Relaxed structures from a DFT study of the gas-phase ligand exchange AlCl3 + SiH2I2 → AlCl2I + SiH2ClI

They can include metastable forms and fragments. Learned potentials proposed many of the starting structures.

A free molecule (2 H, 2 I and 1 Si atoms, singlet), relaxed in ωB97X-D3(BJ):
5
pbc="F F F"
I -0.028 0.288 2.274
Si -0.088 -0.178 -0.089
H -1.498 -0.278 -0.516
H 0.646 -1.433 -0.344
I 0.969 1.601 -1.324

A free molecule (1 Cl, 2 H, 1 I and 1 Si atoms, singlet), relaxed in ωB97X-D3(BJ):
5
pbc="F F F"
Cl 0.912 1.147 -1.352
Si -0.073 -0.138 -0.108
H -1.497 -0.163 -0.492
H 0.554 -1.468 -0.216
I 0.103 0.621 2.169

The reactants' complex (1 Al, 3 Cl, 2 H, 2 I and 1 Si atoms, singlet), relaxed in ωB97X-D3(BJ):
9
pbc="F F F"
Al -1.923 0.288 0.047
Cl -1.836 0.153 2.135
Cl -3.646 -0.381 -0.925
Cl -0.907 1.943 -0.776
I 3.586 -1.516 0.4
Si 1.687 -0.129 -0.075
H 1.953 0.709 -1.252
H 1.243 0.583 1.131
I -0.157 -1.65 -0.684
